Relaxed structures from a DFT study of an adlayer of CH3C on Al/Ir-terminated IrAl(110)

They can include metastable forms and reference structures, such as a clean host or a free molecule. Learned potentials proposed many of the starting structures, and made any amorphous part.

A slab (Al32C20H30Ir32), relaxed in rev-vdW-DF2 with the first 32 atoms held:
114
Lattice="10.4141 0 0 -3.4714 9.8185 0 0 0 22.5" pbc="T T F"
Ir 0.868 1.227 6
Al 3.471 1.227 6
Ir 6.075 1.227 6
Al 8.678 1.227 6
Al 0 3.682 6
Ir 2.603 3.682 6
Al 5.207 3.682 6
Ir 7.81 3.682 6
Ir -0.868 6.136 6
Al 1.736 6.136 6
Ir 4.339 6.136 6
Al 6.943 6.136 6
Al -1.736 8.591 6
Ir 0.868 8.591 6
Al 3.471 8.591 6
Ir 6.075 8.591 6
Al 0 0 8.126
Ir 2.603 0 8.126
Al 5.207 0 8.126
Ir 7.81 0 8.126
Ir -0.868 2.455 8.126
Al 1.736 2.455 8.126
Ir 4.339 2.455 8.126
Al 6.943 2.455 8.126
Al -1.736 4.909 8.126
Ir 0.868 4.909 8.126
Al 3.471 4.909 8.126
Ir 6.075 4.909 8.126
Ir -2.603 7.364 8.126
Al 0 7.364 8.126
Ir 2.603 7.364 8.126
Al 5.207 7.364 8.126
Ir 6.046 1.186 10.211
Al 3.436 1.252 10.191
Ir 0.897 8.632 10.211
Al 3.508 8.566 10.19
Ir 0.828 1.225 10.284
Al 8.661 1.242 10.253
Al -0.017 3.694 10.321
Ir 2.593 3.72 10.285
Al 5.228 3.67 10.254
Ir 7.821 3.695 10.257
Ir -0.877 6.123 10.257
Al 1.716 6.148 10.253
Ir 4.351 6.098 10.285
Al 6.961 6.124 10.322
Al -1.718 8.576 10.254
Ir 6.115 8.593 10.284
Al 1.721 2.464 12.315
Al 5.223 7.353 12.315
Al 0.001 -0.001 12.387
Al 5.208 0 12.355
Ir 2.64 0.092 12.422
Al 6.795 2.243 12.363
Ir 4.264 2.389 12.422
Al 3.472 4.909 12.387
Ir 2.68 7.428 12.422
Al 0.15 7.575 12.365
Ir 4.305 9.725 12.421
Al -1.736 4.909 12.45
Ir 9.23 2.332 12.555
Ir 6.068 4.57 12.556
Ir 0.876 5.248 12.555
Ir -2.285 7.484 12.556
C 0.469 3.35 13.464
C 6.476 6.466 13.465
C 7.764 3.613 13.652
C -0.819 6.203 13.651
C 9.17 0.701 13.804
C 4.062 0.811 13.776
C 4.55 3.969 13.803
C 2.392 5.849 13.803
C 2.882 9.008 13.776
C -2.225 9.116 13.804
C 0.782 3.129 14.919
C 6.162 6.689 14.919
H 0.791 2.053 15.133
H 1.801 3.476 15.13
C 7.72 3.549 15.146
C -0.777 6.264 15.146
H 5.142 6.347 15.131
H 6.16 7.765 15.132
C 9.039 0.659 15.279
C 3.994 0.86 15.251
C 4.556 3.83 15.278
C 2.387 5.989 15.278
C 2.954 8.959 15.251
C -2.091 9.157 15.279
H 7.119 2.703 15.525
H -0.179 7.109 15.529
H 8.107 1.134 15.604
H 3.142 1.461 15.604
H 5.312 3.106 15.602
H 8.722 3.429 15.577
H 7.277 4.455 15.578
H -0.335 5.357 15.577
H -1.78 6.382 15.574
H 1.629 6.711 15.602
H 3.807 8.357 15.601
H -1.158 8.681 15.602
H 6.534 0.141 15.687
H 1.404 0.367 15.665
H 4.901 1.296 15.688
H 3.593 3.471 15.665
H 0.125 3.596 15.676
H 6.818 6.218 15.676
H 3.349 6.349 15.664
H 2.048 8.522 15.689
H 5.546 9.449 15.664
H 0.415 9.677 15.688
H 9.844 1.187 15.803
H 4.791 4.764 15.802
H 2.155 5.054 15.803
H -2.895 8.63 15.805

A slab (Al32C22H33Ir32), relaxed in rev-vdW-DF2 with the first 32 atoms held:
119
Lattice="10.4141 0 0 -3.4714 9.8185 0 0 0 22.5" pbc="T T F"
Ir 0.868 1.227 6
Al 3.471 1.227 6
Ir 6.075 1.227 6
Al 8.678 1.227 6
Al 0 3.682 6
Ir 2.603 3.682 6
Al 5.207 3.682 6
Ir 7.81 3.682 6
Ir -0.868 6.136 6
Al 1.736 6.136 6
Ir 4.339 6.136 6
Al 6.943 6.136 6
Al -1.736 8.591 6
Ir 0.868 8.591 6
Al 3.471 8.591 6
Ir 6.075 8.591 6
Al 0 0 8.126
Ir 2.603 0 8.126
Al 5.207 0 8.126
Ir 7.81 0 8.126
Ir -0.868 2.455 8.126
Al 1.736 2.455 8.126
Ir 4.339 2.455 8.126
Al 6.943 2.455 8.126
Al -1.736 4.909 8.126
Ir 0.868 4.909 8.126
Al 3.471 4.909 8.126
Ir 6.075 4.909 8.126
Ir -2.603 7.364 8.126
Al 0 7.364 8.126
Ir 2.603 7.364 8.126
Al 5.207 7.364 8.126
Al 3.458 1.218 10.207
Ir 6.075 1.229 10.207
Al 8.688 1.242 10.21
Al -0.046 3.69 10.241
Al 5.182 3.678 10.192
Al -1.693 8.585 10.237
Al 3.496 8.595 10.19
Ir 2.529 3.693 10.294
Ir 7.794 3.69 10.265
Ir -0.87 6.135 10.266
Al 1.7 6.144 10.257
Ir 4.336 6.134 10.309
Al 6.975 6.127 10.259
Ir 0.883 8.585 10.26
Ir 6.147 8.583 10.292
Ir 0.865 1.228 10.351
Al 3.35 4.952 12.301
Al 5.316 7.328 12.291
Al 0.021 0.022 12.406
Ir 7.815 0.065 12.362
Al 5.345 0.159 12.44
Al 1.71 2.436 12.403
Ir 4.327 2.385 12.362
Ir 5.971 4.66 12.423
Ir 2.706 7.606 12.426
Al 6.784 2.273 12.482
Ir 9.329 2.486 12.476
Ir 0.554 4.888 12.481
Ir -2.289 7.406 12.47
Al 0.224 7.387 12.536
Ir -0.662 9.794 12.473
Al 8.443 4.888 12.563
C 2.102 5.853 13.497
C 6.567 6.424 13.466
C 9.147 0.861 13.734
C 2.999 1.599 13.734
C 0.47 3.234 13.707
C 7.575 3.546 13.709
C 4.481 4.044 13.666
C -0.887 6.135 13.652
C 4.19 8.232 13.669
C 1.088 8.708 13.694
C -2.214 9.04 13.716
C 6.559 6.346 14.938
C 2.108 5.91 14.974
C 4.373 4.019 15.14
C -0.801 6.246 15.149
C 4.316 8.226 15.141
C 1.359 8.967 15.147
C 8.925 0.952 15.199
C 3.205 1.501 15.2
C 0.504 3.109 15.179
C 7.376 3.375 15.189
C -2.251 9.127 15.193
H 7.181 5.545 15.321
H 5.555 6.187 15.324
H 5.309 0.121 15.36
H 3.342 3.842 15.449
H 1.71 5.011 15.435
H 3.115 6.026 15.369
H 1.507 6.716 15.38
H 6.919 7.25 15.419
H 5.348 8.407 15.442
H 1.201 0.349 15.527
H 7.889 0.723 15.46
H 4.243 1.694 15.475
H 0.54 2.058 15.479
H 7.002 2.384 15.488
H -0.216 7.111 15.485
H 2.042 8.221 15.546
H 2.985 0.511 15.569
H 9.108 1.948 15.575
H 4.981 3.241 15.614
H 1.405 3.55 15.615
H 6.625 4.069 15.556
H 4.666 4.96 15.608
H -0.338 5.364 15.6
H -1.773 6.355 15.629
H 4.033 7.269 15.583
H 7.245 8.699 15.603
H 3.709 8.985 15.645
H -0.346 3.573 15.702
H -1.423 8.616 15.706
H 9.558 0.284 15.795
H 2.586 2.183 15.793
H 8.271 3.596 15.795
H 0.471 8.897 15.792

A slab (Al32C22H33Ir32), relaxed in rev-vdW-DF2 with the first 32 atoms held:
119
Lattice="10.4141 0 0 -3.4714 9.8185 0 0 0 22.5" pbc="T T F"
Ir 0.868 1.227 6
Al 3.471 1.227 6
Ir 6.075 1.227 6
Al 8.678 1.227 6
Al 0 3.682 6
Ir 2.603 3.682 6
Al 5.207 3.682 6
Ir 7.81 3.682 6
Ir -0.868 6.136 6
Al 1.736 6.136 6
Ir 4.339 6.136 6
Al 6.943 6.136 6
Al -1.736 8.591 6
Ir 0.868 8.591 6
Al 3.471 8.591 6
Ir 6.075 8.591 6
Al 0 0 8.126
Ir 2.603 0 8.126
Al 5.207 0 8.126
Ir 7.81 0 8.126
Ir -0.868 2.455 8.126
Al 1.736 2.455 8.126
Ir 4.339 2.455 8.126
Al 6.943 2.455 8.126
Al -1.736 4.909 8.126
Ir 0.868 4.909 8.126
Al 3.471 4.909 8.126
Ir 6.075 4.909 8.126
Ir -2.603 7.364 8.126
Al 0 7.364 8.126
Ir 2.603 7.364 8.126
Al 5.207 7.364 8.126
Al 3.497 1.234 10.237
Al 8.682 1.242 10.245
Al -0.018 3.65 10.24
Al 5.217 3.713 10.234
Al 1.712 6.133 10.228
Al -1.74 8.526 10.181
Ir 0.869 8.592 10.216
Al 3.483 8.66 10.175
Ir 0.868 1.209 10.292
Ir 6.075 1.243 10.252
Ir 2.595 3.678 10.319
Ir 7.808 3.681 10.274
Ir -0.864 6.12 10.256
Al 6.944 6.115 10.251
Ir 4.345 6.158 10.28
Ir 6.08 8.586 10.331
Al 3.369 5.019 12.305
Ir 2.714 7.659 12.313
Ir -0.956 9.524 12.333
Al 1.822 2.357 12.352
Ir 4.519 2.597 12.422
Ir 0.681 4.74 12.44
Al 0.238 7.354 12.444
Al 5.216 7.418 12.392
Al 6.959 9.744 12.377
Ir 7.729 0.141 12.476
Ir 9.436 2.447 12.513
Al 6.939 2.477 12.488
Ir 6.174 4.901 12.521
Al 8.678 4.872 12.498
Ir -2.512 7.209 12.492
Al 1.506 9.813 12.46
C 3.191 1.333 13.424
C 1.996 6.045 13.384
C 5.961 1.128 13.649
C 9.319 0.742 13.736
C 0.638 3.129 13.725
C 4.505 4.225 13.683
C -0.731 6.212 13.654
C 3.873 8.375 13.75
C 7.784 3.687 13.759
C 6.317 6.587 13.76
C -2.1 8.789 13.755
C 3.252 1.196 14.903
C 2.01 6.221 14.856
C 6.055 1.228 15.14
C 4.224 4.168 15.138
C -0.761 6.135 15.15
H 3.711 0.247 15.207
C 9.445 0.651 15.205
C 0.646 3.161 15.209
H 3.035 6.308 15.2
C 6.27 6.569 15.236
H 1.514 7.151 15.157
C 3.759 8.42 15.229
C -1.947 8.751 15.227
H 2.248 1.185 15.33
H 3.248 3.691 15.286
C 7.74 3.686 15.255
H 3.793 1.986 15.412
H 1.555 5.423 15.436
H -0.025 1.082 15.525
H 7.086 1.181 15.477
H 5.68 2.179 15.518
H -0.352 5.195 15.522
H -1.776 6.194 15.537
H 2.706 8.449 15.527
H -0.885 8.675 15.482
H 6.001 9.426 15.534
H 6.723 3.879 15.615
H 1.256 3.983 15.595
H 4.119 5.144 15.621
H 5.355 6.094 15.588
H 5.514 0.444 15.686
H 1.125 2.28 15.657
H 8.022 2.72 15.682
H -0.349 3.234 15.663
H 7.07 6.002 15.728
H -0.207 6.932 15.661
H 4.199 7.548 15.724
H 6.253 7.579 15.662
H -2.449 7.914 15.701
H 4.227 9.288 15.673
H -2.31 9.651 15.726
H 8.69 1.17 15.814
H 4.96 3.629 15.756
H 8.376 4.42 15.751

A slab (Al32C22H33Ir32), relaxed in rev-vdW-DF2 with the first 32 atoms held:
119
Lattice="10.4141 0 0 -3.4714 9.8185 0 0 0 22.5" pbc="T T F"
Ir 0.868 1.227 6
Al 3.471 1.227 6
Ir 6.075 1.227 6
Al 8.678 1.227 6
Al 0 3.682 6
Ir 2.603 3.682 6
Al 5.207 3.682 6
Ir 7.81 3.682 6
Ir -0.868 6.136 6
Al 1.736 6.136 6
Ir 4.339 6.136 6
Al 6.943 6.136 6
Al -1.736 8.591 6
Ir 0.868 8.591 6
Al 3.471 8.591 6
Ir 6.075 8.591 6
Al 0 0 8.126
Ir 2.603 0 8.126
Al 5.207 0 8.126
Ir 7.81 0 8.126
Ir -0.868 2.455 8.126
Al 1.736 2.455 8.126
Ir 4.339 2.455 8.126
Al 6.943 2.455 8.126
Al -1.736 4.909 8.126
Ir 0.868 4.909 8.126
Al 3.471 4.909 8.126
Ir 6.075 4.909 8.126
Ir -2.603 7.364 8.126
Al 0 7.364 8.126
Ir 2.603 7.364 8.126
Al 5.207 7.364 8.126
Al 3.459 1.217 10.208
Ir 6.075 1.229 10.207
Al 8.688 1.241 10.21
Al -0.045 3.689 10.241
Al 5.182 3.678 10.192
Al -1.693 8.585 10.237
Al 3.497 8.595 10.191
Ir 2.53 3.692 10.295
Ir 7.794 3.689 10.264
Ir -0.87 6.135 10.266
Al 1.701 6.144 10.257
Ir 4.337 6.134 10.31
Al 6.974 6.127 10.259
Ir 0.883 8.585 10.26
Ir 6.147 8.583 10.293
Ir 0.866 1.228 10.351
Al 3.352 4.951 12.302
Al 5.314 7.33 12.293
Al 0.022 0.022 12.407
Ir 7.815 0.067 12.362
Al 5.347 0.161 12.445
Al 1.713 2.434 12.404
Ir 4.329 2.385 12.362
Ir 5.972 4.661 12.423
Ir 2.705 7.607 12.425
Al 6.787 2.276 12.479
Ir 9.331 2.487 12.475
Ir 0.554 4.885 12.481
Ir -2.289 7.403 12.472
Al 0.224 7.384 12.532
Ir -0.66 9.792 12.473
Al 8.444 4.887 12.557
C 2.103 5.852 13.495
C 6.564 6.427 13.469
C -0.886 6.134 13.65
C 9.148 0.861 13.734
C 3.003 1.596 13.735
C 0.473 3.232 13.706
C 7.579 3.549 13.708
C 4.484 4.043 13.667
C 4.187 8.235 13.67
C 1.085 8.705 13.693
C -2.212 9.039 13.716
C 6.546 6.355 14.942
C 2.11 5.903 14.972
C 4.383 4.017 15.141
C -0.806 6.232 15.148
C 4.302 8.237 15.143
C 1.35 8.955 15.149
C 8.927 0.954 15.199
C 3.212 1.499 15.2
C 0.511 3.101 15.179
C 7.384 3.379 15.187
C -2.252 9.126 15.192
H 7.148 5.544 15.335
H 5.537 6.219 15.322
H 5.299 0.107 15.371
H 1.721 4.999 15.428
H 3.116 6.025 15.367
H 1.502 6.7 15.384
H 6.922 7.254 15.421
H 1.209 0.348 15.528
H 7.891 0.73 15.461
H 4.25 1.69 15.474
H 0.549 2.049 15.473
H 7.014 2.388 15.489
H 3.354 3.844 15.457
H -0.232 7.1 15.494
H 2.029 8.206 15.549
H 5.333 8.413 15.451
H 2.989 0.51 15.571
H 9.114 1.949 15.575
H 4.99 3.236 15.61
H 1.414 3.54 15.613
H 6.63 4.068 15.556
H 4.683 4.957 15.608
H -0.334 5.351 15.591
H -1.781 6.324 15.626
H 4.008 7.286 15.59
H 7.239 8.706 15.6
H 3.696 9.004 15.635
H -0.336 3.563 15.708
H -1.429 8.607 15.707
H 9.557 0.284 15.795
H 2.596 2.184 15.793
H 8.28 3.604 15.79
H 0.457 8.884 15.788

A slab (Al32C22H33Ir32), relaxed in rev-vdW-DF2 with the first 32 atoms held:
119
Lattice="10.4141 0 0 -3.4714 9.8185 0 0 0 22.5" pbc="T T F"
Ir 0.868 1.227 6
Al 3.471 1.227 6
Ir 6.075 1.227 6
Al 8.678 1.227 6
Al 0 3.682 6
Ir 2.603 3.682 6
Al 5.207 3.682 6
Ir 7.81 3.682 6
Ir -0.868 6.136 6
Al 1.736 6.136 6
Ir 4.339 6.136 6
Al 6.943 6.136 6
Al -1.736 8.591 6
Ir 0.868 8.591 6
Al 3.471 8.591 6
Ir 6.075 8.591 6
Al 0 0 8.126
Ir 2.603 0 8.126
Al 5.207 0 8.126
Ir 7.81 0 8.126
Ir -0.868 2.455 8.126
Al 1.736 2.455 8.126
Ir 4.339 2.455 8.126
Al 6.943 2.455 8.126
Al -1.736 4.909 8.126
Ir 0.868 4.909 8.126
Al 3.471 4.909 8.126
Ir 6.075 4.909 8.126
Ir -2.603 7.364 8.126
Al 0 7.364 8.126
Ir 2.603 7.364 8.126
Al 5.207 7.364 8.126
Ir 0.839 1.217 10.181
Al 3.457 1.222 10.192
Ir 2.551 3.701 10.235
Al 1.728 6.128 10.23
Ir 4.358 6.15 10.215
Al 6.912 6.168 10.223
Al -1.736 8.598 10.201
Ir 6.068 8.643 10.238
Ir 6.059 1.231 10.322
Al 8.669 1.298 10.325
Al -0.042 3.678 10.314
Al 5.137 3.693 10.27
Ir -0.886 6.135 10.314
Ir 0.861 8.587 10.271
Al 3.479 8.606 10.265
Ir 7.791 3.734 10.364
Al 1.431 2.355 12.329
Al 6.706 2.619 12.323
Ir 2.641 7.189 12.302
Ir 2.411 0.019 12.392
Ir 3.983 2.31 12.402
Al 3.51 4.804 12.433
Al -1.758 5.017 12.426
Al -0.101 7.456 12.365
Ir 7.717 7.544 12.438
Al 5.146 7.639 12.382
Al 1.897 9.616 12.395
Al 10.345 0.149 12.452
Ir 7.878 0.202 12.519
Ir 0.926 4.846 12.52
Ir 6.009 5.244 12.502
Ir 9.322 2.551 13.078
C 5.334 3.519 13.461
C 4.079 0.579 13.599
C 2.448 3.556 13.562
C 4.268 6.331 13.56
C 1.101 6.795 13.683
C 7.471 5.934 13.764
C -1.901 8.743 13.8
C 7.572 1.809 13.883
C -0.53 4.26 13.915
C 9.112 0.021 14.255
C 9.804 1.167 14.569
H 5.506 7.807 14.819
C 5.128 3.529 14.93
C 2.214 3.235 14.997
C 3.99 6.228 15.031
C 4.214 0.355 15.072
H 1.189 2.904 15.116
H 4.308 4.176 15.208
C 7.349 5.989 15.239
C 1.196 6.903 15.173
C 5.289 8.79 15.235
H 2.849 2.418 15.348
H 4.846 2.548 15.311
H 3.235 5.479 15.268
C -1.872 8.769 15.271
H 0.474 9.145 15.308
H 5.262 0.444 15.385
C 7.342 1.794 15.366
C -0.575 4.555 15.368
H 3.587 7.164 15.413
H 1.863 7.732 15.444
H 4.202 8.835 15.398
H 5.999 3.882 15.485
H 6.287 1.754 15.614
H -0.72 5.614 15.563
H 4.87 5.999 15.644
H 6.478 6.562 15.572
H 2.352 4.071 15.713
H 7.254 4.986 15.674
H 1.572 6.013 15.692
H -2.209 6.452 15.732
H 0.232 7.13 15.652
H -1.153 8.028 15.65
H -2.839 8.504 15.703
H -1.557 9.737 15.66
H 3.615 0.987 15.754
H 7.723 2.721 15.824
H 7.798 0.968 15.915
H -1.401 4.019 15.857
H 0.347 4.289 15.896
C -0.134 1.402 15.983
H 0.952 1.397 16.105
H 5.773 8.873 16.218
H -0.483 2.373 16.345
H 9.882 0.65 16.676

A slab (Al32C24H36Ir32), relaxed in rev-vdW-DF2 with the first 32 atoms held:
124
Lattice="10.4141 0 0 -3.4714 9.8185 0 0 0 22.5" pbc="T T F"
Ir 0.868 1.227 6
Al 3.471 1.227 6
Ir 6.075 1.227 6
Al 8.678 1.227 6
Al 0 3.682 6
Ir 2.603 3.682 6
Al 5.207 3.682 6
Ir 7.81 3.682 6
Ir -0.868 6.136 6
Al 1.736 6.136 6
Ir 4.339 6.136 6
Al 6.943 6.136 6
Al -1.736 8.591 6
Ir 0.868 8.591 6
Al 3.471 8.591 6
Ir 6.075 8.591 6
Al 0 0 8.126
Ir 2.603 0 8.126
Al 5.207 0 8.126
Ir 7.81 0 8.126
Ir -0.868 2.455 8.126
Al 1.736 2.455 8.126
Ir 4.339 2.455 8.126
Al 6.943 2.455 8.126
Al -1.736 4.909 8.126
Ir 0.868 4.909 8.126
Al 3.471 4.909 8.126
Ir 6.075 4.909 8.126
Ir -2.603 7.364 8.126
Al 0 7.364 8.126
Ir 2.603 7.364 8.126
Al 5.207 7.364 8.126
Al 3.467 1.223 10.249
Ir 6.072 1.241 10.222
Al 8.684 1.214 10.232
Al 0.004 3.646 10.213
Al 5.196 3.719 10.215
Ir 7.807 3.682 10.216
Ir -0.864 6.127 10.227
Al 6.939 6.149 10.235
Al -1.731 8.557 10.226
Ir 0.87 8.588 10.223
Al 3.471 8.626 10.228
Ir 0.871 1.179 10.349
Ir 2.6 3.683 10.341
Al 1.739 6.143 10.251
Ir 4.337 6.186 10.355
Ir 6.078 8.59 10.368
Al 5.115 0.183 12.348
Al 6.968 2.517 12.317
Al 8.637 4.842 12.318
Al 1.738 2.399 12.357
Ir 4.555 2.599 12.442
Ir 0.634 4.757 12.442
Al 3.443 4.969 12.36
Al 0.117 7.179 12.37
Al 5.186 7.423 12.432
Ir -0.79 9.502 12.441
Al -3.416 9.745 12.429
Ir 7.691 0.16 12.508
Ir 9.416 2.464 12.488
Ir 6.188 4.897 12.493
Ir -2.467 7.202 12.518
Ir 2.558 7.694 12.454
C 3.065 1.491 13.427
C 2.11 5.898 13.415
C 0.87 8.602 13.587
C 9.253 0.792 13.718
C 6.067 1.344 13.661
C 7.805 3.684 13.7
C -0.856 6.001 13.669
C 6.391 6.564 13.737
C 0.547 3.17 13.751
C 4.619 4.188 13.753
C 3.985 8.319 13.784
C -2.194 8.861 13.778
C 2.966 1.684 14.892
C 2.178 5.854 14.889
C 6.053 1.338 15.139
H 2.759 2.736 15.084
C -0.874 5.92 15.137
C 0.858 8.655 15.061
C 9.4 0.675 15.18
C 0.472 3.183 15.237
C 7.787 3.569 15.162
C 4.642 4.196 15.239
H 2.209 4.823 15.242
H 3.123 6.286 15.209
C 6.337 6.502 15.211
H 2.119 1.138 15.305
C 3.97 8.4 15.27
C -2.06 8.763 15.252
H 1.398 6.374 15.443
H 0.503 9.613 15.436
H -0.04 1.028 15.504
H 3.838 1.428 15.499
H 8.331 2.686 15.484
H -0.526 4.961 15.5
H -1.872 6.077 15.545
H 0.185 7.941 15.531
H 1.832 8.474 15.502
H 5.877 9.446 15.458
H 5.555 0.477 15.583
H 7.054 1.351 15.568
H 5.548 2.211 15.55
H -0.541 3.149 15.63
H 6.795 3.421 15.569
H 6.904 5.672 15.645
H 5.314 6.359 15.556
H -1.799 7.762 15.58
H 3.767 9.4 15.643
H 0.98 2.336 15.701
H 4.223 3.301 15.696
H 0.957 4.049 15.689
H 5.627 4.334 15.673
H 8.217 4.399 15.723
H 4.056 5.013 15.664
H -0.244 6.634 15.68
H 6.701 7.411 15.687
H 4.918 8.102 15.717
H -1.298 9.418 15.665
H 8.66 1.168 15.827
H 3.248 7.739 15.751
H -2.969 9.021 15.797

A slab (Al32C24H36Ir32), relaxed in rev-vdW-DF2 with the first 32 atoms held:
124
Lattice="10.4141 0 0 -3.4714 9.8185 0 0 0 22.5" pbc="T T F"
Ir 0.868 1.227 6
Al 3.471 1.227 6
Ir 6.075 1.227 6
Al 8.678 1.227 6
Al 0 3.682 6
Ir 2.603 3.682 6
Al 5.207 3.682 6
Ir 7.81 3.682 6
Ir -0.868 6.136 6
Al 1.736 6.136 6
Ir 4.339 6.136 6
Al 6.943 6.136 6
Al -1.736 8.591 6
Ir 0.868 8.591 6
Al 3.471 8.591 6
Ir 6.075 8.591 6
Al 0 0 8.126
Ir 2.603 0 8.126
Al 5.207 0 8.126
Ir 7.81 0 8.126
Ir -0.868 2.455 8.126
Al 1.736 2.455 8.126
Ir 4.339 2.455 8.126
Al 6.943 2.455 8.126
Al -1.736 4.909 8.126
Ir 0.868 4.909 8.126
Al 3.471 4.909 8.126
Ir 6.075 4.909 8.126
Ir -2.603 7.364 8.126
Al 0 7.364 8.126
Ir 2.603 7.364 8.126
Al 5.207 7.364 8.126
Al 8.655 1.216 10.213
Al 0.006 3.633 10.178
Al 5.216 3.739 10.237
Ir 7.809 3.687 10.238
Ir -0.874 6.126 10.25
Al 1.718 6.17 10.234
Al -1.737 8.541 10.232
Ir 0.842 8.6 10.239
Al 3.434 8.661 10.223
Ir 0.871 1.151 10.266
Al 3.49 1.223 10.267
Ir 6.064 1.257 10.271
Ir 2.636 3.72 10.279
Al 6.926 6.145 10.279
Ir 4.32 6.197 10.336
Ir 6.071 8.59 10.327
Al 1.751 2.366 12.235
Al 8.692 4.834 12.317
Ir 9.499 2.397 12.444
Ir 4.584 2.694 12.441
Ir 0.705 4.604 12.403
Al 3.392 5.022 12.356
Al 0.042 7.041 12.448
Al 5.046 7.534 12.362
Ir 2.514 7.749 12.421
Ir -0.875 9.472 12.436
Al 6.938 9.773 12.372
Ir 7.707 0.214 12.531
Al 7.046 2.657 12.466
Al 5.02 0.244 12.557
Ir 6.153 5.05 12.643
Ir 7.757 7.238 12.636
C 3.049 1.528 13.332
C 1.957 5.963 13.367
C 0.692 8.461 13.605
C 6.085 1.457 13.714
C 9.264 0.818 13.767
C 0.146 3.442 13.834
C 4.522 4.238 13.786
C 6.058 6.79 13.83
C 3.81 8.437 13.794
C -2.287 8.958 13.8
C -2.007 5.96 14.147
C 7.61 4.846 14.179
C 2.923 1.71 14.803
C 2.077 5.854 14.841
H 2.773 2.77 15.007
H 7.936 2.943 15.029
H 2.164 4.803 15.111
H -0.459 7.082 15.094
C 0.761 8.739 15.077
C 9.29 0.845 15.242
H 2.022 1.211 15.151
C 6.079 1.608 15.209
H 2.989 6.332 15.195
C 0.323 3.304 15.295
C 4.525 4.231 15.278
C -1.07 6.211 15.277
C 5.98 6.758 15.317
C 3.657 8.544 15.26
C -2.324 8.913 15.281
H 1.498 9.484 15.333
H 3.737 1.364 15.448
C 7.734 3.956 15.362
H -0.406 5.362 15.399
H 1.255 6.261 15.432
H -0.189 9.119 15.44
H 0.976 2.459 15.517
H 5.824 2.618 15.485
H -0.125 1.026 15.635
H 4.984 6.449 15.631
H 7.073 8.965 15.649
H 3.412 9.559 15.555
H 7.05 1.435 15.674
H 8.662 1.621 15.692
H 4.264 3.272 15.724
H 5.478 4.53 15.697
H 3.819 4.936 15.722
H 1.001 7.878 15.713
H 2.88 7.9 15.662
H -1.922 7.997 15.694
H 5.475 9.728 15.679
H 5.381 0.992 15.788
H -0.604 3.093 15.818
H 0.79 4.166 15.776
H 6.697 6.109 15.833
H 6.137 7.742 15.754
H 4.554 8.29 15.821
H -1.811 9.725 15.803
H 6.855 3.933 16.008
H 8.536 4.291 16.019
H -1.599 6.327 16.241
